Relaxed structures from a DFT study of the reaction GaCl3 → Ga* + Cl* + Cl* + Cl* (in which further bonds part too) on bare Mo(110)

They can include metastable forms and reference structures, such as a clean host or a free molecule. Learned potentials proposed many of the starting structures, and made any amorphous part.

A slab (Cl3GaMo64), relaxed in r2SCAN+rVV10 with the first 32 atoms held:
68
Lattice="10.8912 0 0 -3.6304 10.2683 0 0 0 25" pbc="T T F"
Mo 0.908 1.284 6
Mo 3.63 1.284 6
Mo 6.353 1.284 6
Mo 9.076 1.284 6
Mo 0 3.851 6
Mo 2.723 3.851 6
Mo 5.446 3.851 6
Mo 8.168 3.851 6
Mo -0.908 6.418 6
Mo 1.815 6.418 6
Mo 4.538 6.418 6
Mo 7.261 6.418 6
Mo -1.815 8.985 6
Mo 0.908 8.985 6
Mo 3.63 8.985 6
Mo 6.353 8.985 6
Mo 0 0 8.223
Mo 2.723 0 8.223
Mo 5.446 0 8.223
Mo 8.168 0 8.223
Mo -0.908 2.567 8.223
Mo 1.815 2.567 8.223
Mo 4.538 2.567 8.223
Mo 7.261 2.567 8.223
Mo -1.815 5.134 8.223
Mo 0.908 5.134 8.223
Mo 3.63 5.134 8.223
Mo 6.353 5.134 8.223
Mo -2.723 7.701 8.223
Mo 0 7.701 8.223
Mo 2.723 7.701 8.223
Mo 5.446 7.701 8.223
Mo 0.91 1.287 10.445
Mo -0.017 3.845 10.43
Mo -0.89 6.423 10.437
Mo 0.909 8.966 10.437
Mo 3.63 9.003 10.43
Mo 6.351 8.981 10.445
Mo 3.64 1.279 10.459
Mo 6.35 1.275 10.457
Mo 9.077 1.283 10.459
Mo 5.456 3.843 10.498
Mo 2.715 3.855 10.454
Mo 8.175 3.857 10.457
Mo 1.819 6.415 10.454
Mo 4.531 6.423 10.454
Mo 7.268 6.41 10.459
Mo -1.819 8.987 10.458
Mo 2.72 0 12.572
Mo 10.88 0.007 12.598
Mo -0.852 2.519 12.579
Mo 1.824 2.552 12.579
Mo 4.452 2.586 12.641
Mo -1.772 5.119 12.609
Mo 0.86 5.142 12.6
Mo 6.307 5.209 12.641
Mo -2.724 7.704 12.571
Mo -0.06 7.743 12.571
Mo 2.7 7.744 12.599
Mo 5.463 7.698 12.579
Mo 1.843 10.233 12.609
Mo 4.602 10.232 12.579
Mo 7.333 2.516 12.665
Mo 3.678 5.1 12.671
Cl 5.781 1.534 14.546
Cl 7.742 4.304 14.545
Cl 2.206 6.142 14.521
Ga 4.716 4.369 15.027

A slab (Cl3GaMo64), relaxed in r2SCAN+rVV10 with the first 32 atoms held:
68
Lattice="10.8912 0 0 -3.6304 10.2683 0 0 0 25" pbc="T T F"
Mo 0.908 1.284 6
Mo 3.63 1.284 6
Mo 6.353 1.284 6
Mo 9.076 1.284 6
Mo 0 3.851 6
Mo 2.723 3.851 6
Mo 5.446 3.851 6
Mo 8.168 3.851 6
Mo -0.908 6.418 6
Mo 1.815 6.418 6
Mo 4.538 6.418 6
Mo 7.261 6.418 6
Mo -1.815 8.985 6
Mo 0.908 8.985 6
Mo 3.63 8.985 6
Mo 6.353 8.985 6
Mo 0 0 8.223
Mo 2.723 0 8.223
Mo 5.446 0 8.223
Mo 8.168 0 8.223
Mo -0.908 2.567 8.223
Mo 1.815 2.567 8.223
Mo 4.538 2.567 8.223
Mo 7.261 2.567 8.223
Mo -1.815 5.134 8.223
Mo 0.908 5.134 8.223
Mo 3.63 5.134 8.223
Mo 6.353 5.134 8.223
Mo -2.723 7.701 8.223
Mo 0 7.701 8.223
Mo 2.723 7.701 8.223
Mo 5.446 7.701 8.223
Mo 3.64 1.26 10.448
Mo 6.347 1.291 10.448
Mo 9.08 1.293 10.426
Mo -0.002 3.855 10.443
Mo 1.809 6.407 10.419
Mo -1.798 8.99 10.433
Mo 0.901 8.983 10.448
Mo 3.629 8.982 10.439
Mo 0.911 1.283 10.46
Mo 2.73 3.841 10.467
Mo 5.442 3.839 10.458
Mo 8.161 3.858 10.469
Mo -0.913 6.424 10.457
Mo 4.561 6.398 10.482
Mo 7.259 6.43 10.473
Mo 6.369 8.979 10.459
Mo 5.452 0.017 12.645
Mo 8.206 0.027 12.573
Mo 4.584 2.528 12.614
Mo 7.313 2.538 12.598
Mo 1.803 2.561 12.568
Mo 9.979 2.563 12.583
Mo -1.759 5.081 12.593
Mo 0.916 5.131 12.575
Mo 3.549 5.171 12.618
Mo -2.701 7.689 12.614
Mo -0.021 7.707 12.59
Mo 2.712 7.656 12.574
Mo -3.614 10.259 12.573
Mo -0.897 10.259 12.576
Mo 6.397 5.099 12.69
Mo 5.367 7.78 12.687
Cl 4.798 4.16 14.521
Cl 6.795 6.88 14.53
Ga 3.506 9.041 14.604
Cl 3.68 9.046 16.735

A slab (Cl3GaMo64), relaxed in r2SCAN+rVV10 with the first 32 atoms held:
68
Lattice="10.8912 0 0 -3.6304 10.2683 0 0 0 25" pbc="T T F"
Mo 0.908 1.284 6
Mo 3.63 1.284 6
Mo 6.353 1.284 6
Mo 9.076 1.284 6
Mo 0 3.851 6
Mo 2.723 3.851 6
Mo 5.446 3.851 6
Mo 8.168 3.851 6
Mo -0.908 6.418 6
Mo 1.815 6.418 6
Mo 4.538 6.418 6
Mo 7.261 6.418 6
Mo -1.815 8.985 6
Mo 0.908 8.985 6
Mo 3.63 8.985 6
Mo 6.353 8.985 6
Mo 0 0 8.223
Mo 2.723 0 8.223
Mo 5.446 0 8.223
Mo 8.168 0 8.223
Mo -0.908 2.567 8.223
Mo 1.815 2.567 8.223
Mo 4.538 2.567 8.223
Mo 7.261 2.567 8.223
Mo -1.815 5.134 8.223
Mo 0.908 5.134 8.223
Mo 3.63 5.134 8.223
Mo 6.353 5.134 8.223
Mo -2.723 7.701 8.223
Mo 0 7.701 8.223
Mo 2.723 7.701 8.223
Mo 5.446 7.701 8.223
Mo 3.633 1.283 10.447
Mo 9.074 1.303 10.437
Mo -0.019 3.846 10.438
Mo 5.438 3.835 10.417
Mo 8.167 3.852 10.449
Mo 7.273 6.429 10.418
Mo -1.814 8.981 10.446
Mo 0.911 1.281 10.464
Mo 6.362 1.281 10.454
Mo 2.711 3.857 10.469
Mo -0.903 6.41 10.454
Mo 1.808 6.411 10.464
Mo 4.52 6.43 10.494
Mo 0.91 8.983 10.466
Mo 3.634 8.993 10.463
Mo 6.344 8.994 10.469
Mo 0.007 0.006 12.572
Mo 2.721 0.001 12.605
Mo 5.378 0.034 12.588
Mo 8.139 0.032 12.617
Mo 7.268 2.544 12.595
Mo -0.908 2.567 12.574
Mo 1.812 2.559 12.572
Mo 4.535 2.578 12.585
Mo -1.791 5.134 12.596
Mo 3.675 5.068 12.628
Mo 6.377 5.116 12.592
Mo 0.868 5.151 12.617
Mo 5.523 7.685 12.628
Mo 8.157 7.701 12.587
Mo -0.054 7.753 12.589
Mo 2.66 7.744 12.679
Cl 2.292 5.931 14.529
Cl 4.245 8.702 14.528
Ga 5.842 5.536 14.916
Cl 5.36 5.898 16.959

A slab (Cl3GaMo64), relaxed in r2SCAN+rVV10 with the first 32 atoms held:
68
Lattice="10.8912 0 0 -3.6304 10.2683 0 0 0 25" pbc="T T F"
Mo 0.908 1.284 6
Mo 3.63 1.284 6
Mo 6.353 1.284 6
Mo 9.076 1.284 6
Mo 0 3.851 6
Mo 2.723 3.851 6
Mo 5.446 3.851 6
Mo 8.168 3.851 6
Mo -0.908 6.418 6
Mo 1.815 6.418 6
Mo 4.538 6.418 6
Mo 7.261 6.418 6
Mo -1.815 8.985 6
Mo 0.908 8.985 6
Mo 3.63 8.985 6
Mo 6.353 8.985 6
Mo 0 0 8.223
Mo 2.723 0 8.223
Mo 5.446 0 8.223
Mo 8.168 0 8.223
Mo -0.908 2.567 8.223
Mo 1.815 2.567 8.223
Mo 4.538 2.567 8.223
Mo 7.261 2.567 8.223
Mo -1.815 5.134 8.223
Mo 0.908 5.134 8.223
Mo 3.63 5.134 8.223
Mo 6.353 5.134 8.223
Mo -2.723 7.701 8.223
Mo 0 7.701 8.223
Mo 2.723 7.701 8.223
Mo 5.446 7.701 8.223
Mo 0.907 1.29 10.434
Mo 6.362 1.258 10.441
Mo 9.068 1.291 10.449
Mo 2.726 3.836 10.432
Mo 8.166 3.838 10.447
Mo 0.927 8.992 10.421
Mo 6.36 8.978 10.436
Mo 3.637 1.281 10.458
Mo 5.447 3.842 10.463
Mo -0.009 3.861 10.473
Mo -0.91 6.433 10.457
Mo 1.821 6.416 10.471
Mo 4.536 6.416 10.455
Mo 7.276 6.408 10.481
Mo -1.798 8.981 10.455
Mo 3.636 8.973 10.468
Mo 0.056 0.042 12.57
Mo 2.762 0.001 12.568
Mo 8.192 0.031 12.631
Mo 7.296 2.543 12.608
Mo -0.85 2.551 12.585
Mo 1.828 2.569 12.583
Mo 4.532 2.579 12.574
Mo 0.95 5.069 12.565
Mo 3.672 5.092 12.628
Mo 6.337 5.112 12.589
Mo 0.024 7.682 12.606
Mo 2.614 7.744 12.624
Mo 1.839 10.263 12.58
Mo -1.785 5.11 12.698
Mo 5.446 7.657 12.657
Mo 8.073 7.771 12.685
Cl 3.819 6.729 14.533
Cl -1.356 6.878 14.53
Cl 7.554 4.135 14.552
Ga 6.369 9.146 14.575

A slab (Cl3GaMo64), relaxed in r2SCAN+rVV10 with the first 32 atoms held:
68
Lattice="10.8912 0 0 -3.6304 10.2683 0 0 0 25" pbc="T T F"
Mo 0.908 1.284 6
Mo 3.63 1.284 6
Mo 6.353 1.284 6
Mo 9.076 1.284 6
Mo 0 3.851 6
Mo 2.723 3.851 6
Mo 5.446 3.851 6
Mo 8.168 3.851 6
Mo -0.908 6.418 6
Mo 1.815 6.418 6
Mo 4.538 6.418 6
Mo 7.261 6.418 6
Mo -1.815 8.985 6
Mo 0.908 8.985 6
Mo 3.63 8.985 6
Mo 6.353 8.985 6
Mo 0 0 8.223
Mo 2.723 0 8.223
Mo 5.446 0 8.223
Mo 8.168 0 8.223
Mo -0.908 2.567 8.223
Mo 1.815 2.567 8.223
Mo 4.538 2.567 8.223
Mo 7.261 2.567 8.223
Mo -1.815 5.134 8.223
Mo 0.908 5.134 8.223
Mo 3.63 5.134 8.223
Mo 6.353 5.134 8.223
Mo -2.723 7.701 8.223
Mo 0 7.701 8.223
Mo 2.723 7.701 8.223
Mo 5.446 7.701 8.223
Mo 9.05 1.273 10.427
Mo 0.001 3.849 10.449
Mo 8.186 3.858 10.423
Mo 1.832 6.425 10.442
Mo 0.903 8.964 10.423
Mo 6.354 9.005 10.438
Mo 0.898 1.293 10.457
Mo 3.635 1.279 10.468
Mo 6.343 1.29 10.457
Mo 2.709 3.847 10.464
Mo 5.451 3.855 10.468
Mo -0.901 6.409 10.454
Mo 4.546 6.414 10.457
Mo 7.261 6.42 10.468
Mo -1.814 8.983 10.455
Mo 3.627 8.989 10.462
Mo 1.833 2.507 12.639
Mo 7.281 2.566 12.608
Mo 9.925 2.568 12.586
Mo 6.441 5.094 12.614
Mo 0.94 5.168 12.641
Mo 9.036 5.181 12.592
Mo -2.688 7.7 12.577
Mo 0.013 7.69 12.588
Mo 5.412 7.741 12.616
Mo 2.653 7.77 12.584
Mo 1.822 10.243 12.621
Mo 4.604 10.204 12.589
Mo -3.628 10.262 12.57
Mo -0.931 10.254 12.577
Mo 4.462 2.567 12.652
Mo 3.648 5.189 12.656
Cl 5.917 1.596 14.514
Cl 0.22 3.55 14.542
Cl 5.266 6.152 14.536
Ga 3.056 3.734 14.762

A slab (Cl3GaMo64), relaxed in r2SCAN+rVV10 with the first 32 atoms held:
68
Lattice="10.8912 0 0 -3.6304 10.2683 0 0 0 25" pbc="T T F"
Mo 0.908 1.284 6
Mo 3.63 1.284 6
Mo 6.353 1.284 6
Mo 9.076 1.284 6
Mo 0 3.851 6
Mo 2.723 3.851 6
Mo 5.446 3.851 6
Mo 8.168 3.851 6
Mo -0.908 6.418 6
Mo 1.815 6.418 6
Mo 4.538 6.418 6
Mo 7.261 6.418 6
Mo -1.815 8.985 6
Mo 0.908 8.985 6
Mo 3.63 8.985 6
Mo 6.353 8.985 6
Mo 0 0 8.223
Mo 2.723 0 8.223
Mo 5.446 0 8.223
Mo 8.168 0 8.223
Mo -0.908 2.567 8.223
Mo 1.815 2.567 8.223
Mo 4.538 2.567 8.223
Mo 7.261 2.567 8.223
Mo -1.815 5.134 8.223
Mo 0.908 5.134 8.223
Mo 3.63 5.134 8.223
Mo 6.353 5.134 8.223
Mo -2.723 7.701 8.223
Mo 0 7.701 8.223
Mo 2.723 7.701 8.223
Mo 5.446 7.701 8.223
Mo -0.015 3.84 10.42
Mo 5.457 3.853 10.431
Mo 8.178 3.854 10.446
Mo 7.27 6.432 10.422
Mo -1.811 8.967 10.433
Mo 3.633 9.003 10.425
Mo 0.911 1.276 10.467
Mo 3.622 1.279 10.452
Mo 6.349 1.283 10.458
Mo 9.066 1.292 10.452
Mo 2.719 3.849 10.473
Mo -0.897 6.409 10.465
Mo 1.824 6.406 10.471
Mo 4.524 6.427 10.463
Mo 0.908 8.977 10.466
Mo 6.352 8.989 10.458
Mo 8.158 0.007 12.591
Mo 4.512 2.525 12.647
Mo 1.722 2.613 12.613
Mo 7.235 2.563 12.647
Mo 9.969 2.565 12.578
Mo -1.789 5.117 12.591
Mo 0.908 5.116 12.628
Mo 6.369 5.18 12.567
Mo 2.714 7.708 12.629
Mo 5.447 7.703 12.58
Mo 8.164 7.689 12.569
Mo -0.075 7.777 12.602
Mo -0.874 10.248 12.618
Mo 1.903 10.193 12.595
Mo 7.242 10.265 12.57
Mo 3.725 5.095 12.669
Cl 3.001 1.621 14.511
Cl 2.316 6.06 14.518
Ga 5.671 3.868 14.621
Cl 5.293 3.722 16.722

A slab (Cl3GaMo64), relaxed in r2SCAN+rVV10 with the first 32 atoms held:
68
Lattice="10.8912 0 0 -3.6304 10.2683 0 0 0 25" pbc="T T F"
Mo 0.908 1.284 6
Mo 3.63 1.284 6
Mo 6.353 1.284 6
Mo 9.076 1.284 6
Mo 0 3.851 6
Mo 2.723 3.851 6
Mo 5.446 3.851 6
Mo 8.168 3.851 6
Mo -0.908 6.418 6
Mo 1.815 6.418 6
Mo 4.538 6.418 6
Mo 7.261 6.418 6
Mo -1.815 8.985 6
Mo 0.908 8.985 6
Mo 3.63 8.985 6
Mo 6.353 8.985 6
Mo 0 0 8.223
Mo 2.723 0 8.223
Mo 5.446 0 8.223
Mo 8.168 0 8.223
Mo -0.908 2.567 8.223
Mo 1.815 2.567 8.223
Mo 4.538 2.567 8.223
Mo 7.261 2.567 8.223
Mo -1.815 5.134 8.223
Mo 0.908 5.134 8.223
Mo 3.63 5.134 8.223
Mo 6.353 5.134 8.223
Mo -2.723 7.701 8.223
Mo 0 7.701 8.223
Mo 2.723 7.701 8.223
Mo 5.446 7.701 8.223
Mo 0.915 1.291 10.425
Mo 2.728 3.851 10.443
Mo 8.169 3.869 10.433
Mo -0.932 6.42 10.447
Mo 4.53 6.409 10.419
Mo 7.261 6.411 10.448
Mo -1.806 8.981 10.448
Mo 6.351 8.983 10.438
Mo 3.64 1.279 10.469
Mo 6.366 1.286 10.472
Mo 9.065 1.296 10.458
Mo 5.454 3.847 10.458
Mo -0.001 3.855 10.461
Mo 1.804 6.421 10.467
Mo 0.898 8.978 10.458
Mo 3.604 8.999 10.482
Mo 0.012 0.046 12.573
Mo 2.678 0.04 12.597
Mo 1.813 2.562 12.583
Mo 4.468 2.601 12.593
Mo 7.243 2.586 12.615
Mo 9.97 2.58 12.574
Mo 0.905 5.12 12.569
Mo 3.626 5.142 12.575
Mo 6.366 5.115 12.59
Mo 9.065 5.143 12.577
Mo 2.785 7.637 12.618
Mo -2.708 7.713 12.645
Mo -0.051 7.733 12.615
Mo 5.407 7.678 12.573
Mo 5.398 0.03 12.69
Mo 4.64 10.221 12.686
Cl 6.945 0.999 14.529
Cl 1.416 8.478 14.522
Ga 6.448 8.889 14.605
Cl 6.394 9.062 16.736

A slab (Cl3GaMo64), relaxed in r2SCAN+rVV10 with the first 32 atoms held:
68
Lattice="10.8912 0 0 -3.6304 10.2683 0 0 0 25" pbc="T T F"
Mo 0.908 1.284 6
Mo 3.63 1.284 6
Mo 6.353 1.284 6
Mo 9.076 1.284 6
Mo 0 3.851 6
Mo 2.723 3.851 6
Mo 5.446 3.851 6
Mo 8.168 3.851 6
Mo -0.908 6.418 6
Mo 1.815 6.418 6
Mo 4.538 6.418 6
Mo 7.261 6.418 6
Mo -1.815 8.985 6
Mo 0.908 8.985 6
Mo 3.63 8.985 6
Mo 6.353 8.985 6
Mo 0 0 8.223
Mo 2.723 0 8.223
Mo 5.446 0 8.223
Mo 8.168 0 8.223
Mo -0.908 2.567 8.223
Mo 1.815 2.567 8.223
Mo 4.538 2.567 8.223
Mo 7.261 2.567 8.223
Mo -1.815 5.134 8.223
Mo 0.908 5.134 8.223
Mo 3.63 5.134 8.223
Mo 6.353 5.134 8.223
Mo -2.723 7.701 8.223
Mo 0 7.701 8.223
Mo 2.723 7.701 8.223
Mo 5.446 7.701 8.223
Mo 3.632 1.265 10.437
Mo 6.353 1.302 10.43
Mo 9.074 1.28 10.445
Mo 0.003 3.854 10.444
Mo -0.925 6.412 10.43
Mo -1.797 8.99 10.437
Mo 0.904 1.286 10.457
Mo 2.733 3.846 10.459
Mo 5.442 3.842 10.456
Mo 8.169 3.85 10.458
Mo 1.808 6.423 10.454
Mo 4.548 6.41 10.497
Mo 7.268 6.424 10.457
Mo 0.912 8.982 10.455
Mo 3.623 8.99 10.454
Mo 6.361 8.977 10.459
Mo -0.001 0.002 12.571
Mo 2.663 0.043 12.571
Mo 5.422 0.042 12.602
Mo 4.566 2.531 12.61
Mo 7.325 2.53 12.579
Mo 1.813 2.567 12.571
Mo 9.972 2.575 12.597
Mo -1.759 5.086 12.579
Mo 0.916 5.119 12.579
Mo 3.544 5.153 12.641
Mo -2.679 7.687 12.609
Mo -0.048 7.709 12.601
Mo 5.399 7.776 12.641
Mo 4.555 10.265 12.579
Mo 6.425 5.084 12.663
Mo 2.772 7.667 12.672
Cl 4.877 4.1 14.545
Cl 6.835 6.872 14.545
Cl 1.3 8.707 14.523
Ga 3.804 6.93 15.028

A slab (Cl3GaMo64), relaxed in r2SCAN+rVV10 with the first 32 atoms held:
68
Lattice="10.8912 0 0 -3.6304 10.2683 0 0 0 25" pbc="T T F"
Mo 0.908 1.284 6
Mo 3.63 1.284 6
Mo 6.353 1.284 6
Mo 9.076 1.284 6
Mo 0 3.851 6
Mo 2.723 3.851 6
Mo 5.446 3.851 6
Mo 8.168 3.851 6
Mo -0.908 6.418 6
Mo 1.815 6.418 6
Mo 4.538 6.418 6
Mo 7.261 6.418 6
Mo -1.815 8.985 6
Mo 0.908 8.985 6
Mo 3.63 8.985 6
Mo 6.353 8.985 6
Mo 0 0 8.223
Mo 2.723 0 8.223
Mo 5.446 0 8.223
Mo 8.168 0 8.223
Mo -0.908 2.567 8.223
Mo 1.815 2.567 8.223
Mo 4.538 2.567 8.223
Mo 7.261 2.567 8.223
Mo -1.815 5.134 8.223
Mo 0.908 5.134 8.223
Mo 3.63 5.134 8.223
Mo 6.353 5.134 8.223
Mo -2.723 7.701 8.223
Mo 0 7.701 8.223
Mo 2.723 7.701 8.223
Mo 5.446 7.701 8.223
Mo -0.015 3.84 10.42
Mo 5.457 3.852 10.431
Mo 8.179 3.854 10.445
Mo 7.27 6.431 10.422
Mo -1.81 8.967 10.431
Mo 3.633 9.003 10.426
Mo 0.912 1.275 10.468
Mo 3.623 1.279 10.453
Mo 6.349 1.284 10.457
Mo 9.066 1.292 10.452
Mo 2.72 3.849 10.474
Mo -0.898 6.408 10.464
Mo 1.823 6.407 10.47
Mo 4.524 6.426 10.464
Mo 0.908 8.977 10.466
Mo 6.352 8.988 10.459
Mo 8.156 0.006 12.591
Mo 4.512 2.521 12.646
Mo 1.724 2.614 12.614
Mo 7.233 2.561 12.646
Mo 9.97 2.565 12.578
Mo -1.788 5.115 12.59
Mo 0.909 5.115 12.63
Mo 6.37 5.179 12.566
Mo 2.714 7.708 12.628
Mo 5.448 7.702 12.581
Mo 8.165 7.691 12.571
Mo -0.075 7.777 12.603
Mo -0.873 10.246 12.617
Mo 1.902 10.192 12.595
Mo 7.242 10.264 12.571
Mo 3.725 5.093 12.671
Cl 3.001 1.617 14.511
Cl 2.315 6.065 14.518
Ga 5.668 3.867 14.621
Cl 5.324 3.71 16.728

A slab (Cl3GaMo64), relaxed in r2SCAN+rVV10 with the first 32 atoms held:
68
Lattice="10.8912 0 0 -3.6304 10.2683 0 0 0 25" pbc="T T F"
Mo 0.908 1.284 6
Mo 3.63 1.284 6
Mo 6.353 1.284 6
Mo 9.076 1.284 6
Mo 0 3.851 6
Mo 2.723 3.851 6
Mo 5.446 3.851 6
Mo 8.168 3.851 6
Mo -0.908 6.418 6
Mo 1.815 6.418 6
Mo 4.538 6.418 6
Mo 7.261 6.418 6
Mo -1.815 8.985 6
Mo 0.908 8.985 6
Mo 3.63 8.985 6
Mo 6.353 8.985 6
Mo 0 0 8.223
Mo 2.723 0 8.223
Mo 5.446 0 8.223
Mo 8.168 0 8.223
Mo -0.908 2.567 8.223
Mo 1.815 2.567 8.223
Mo 4.538 2.567 8.223
Mo 7.261 2.567 8.223
Mo -1.815 5.134 8.223
Mo 0.908 5.134 8.223
Mo 3.63 5.134 8.223
Mo 6.353 5.134 8.223
Mo -2.723 7.701 8.223
Mo 0 7.701 8.223
Mo 2.723 7.701 8.223
Mo 5.446 7.701 8.223
Mo -0.022 3.844 10.426
Mo -0.888 6.428 10.434
Mo -1.837 8.979 10.436
Mo 3.635 9.007 10.419
Mo 6.351 8.984 10.449
Mo 0.907 1.281 10.456
Mo 3.63 1.281 10.458
Mo 6.34 1.275 10.453
Mo 9.069 1.283 10.456
Mo 8.168 3.847 10.461
Mo 2.714 3.854 10.457
Mo 5.448 3.862 10.472
Mo 1.825 6.415 10.45
Mo 4.535 6.425 10.464
Mo 7.27 6.405 10.46
Mo 0.905 8.991 10.469
Mo 0.014 0.012 12.592
Mo 2.699 0.016 12.627
Mo 8.162 0.025 12.584
Mo -0.856 2.531 12.592
Mo 4.498 2.526 12.648
Mo 1.751 2.611 12.569
Mo 7.293 2.56 12.624
Mo -1.769 5.13 12.603
Mo 0.876 5.141 12.616
Mo 6.318 5.19 12.644
Mo -0.072 7.727 12.552
Mo 2.703 7.73 12.607
Mo 5.463 7.718 12.569
Mo 8.154 7.715 12.574
Mo 1.887 10.188 12.62
Mo 3.686 5.12 12.67
Cl 2.226 6.135 14.519
Cl 4.173 0.669 14.55
Cl 7.834 4.218 14.554
Ga 4.949 4.013 14.781
